Relaxed structures from a DFT study of gaseous ZnCl; name: zinc monochloride

They can include metastable forms and fragments. An ion may have rearranged or come apart. Learned potentials proposed many of the starting structures.

The cation of ZnCl (1 Cl and 1 Zn atoms, charge +1, singlet), relaxed in ωB97X-D3(BJ):
2
pbc="F F F"
Zn -0.043 -0.355 -0.96
Cl 0.043 0.355 0.96

The anion of ZnCl (1 Cl and 1 Zn atoms, charge -1, singlet), relaxed in ωB97X-D3(BJ):
2
pbc="F F F"
Zn 0.007 -0.447 -1.157
Cl -0.007 0.447 1.157
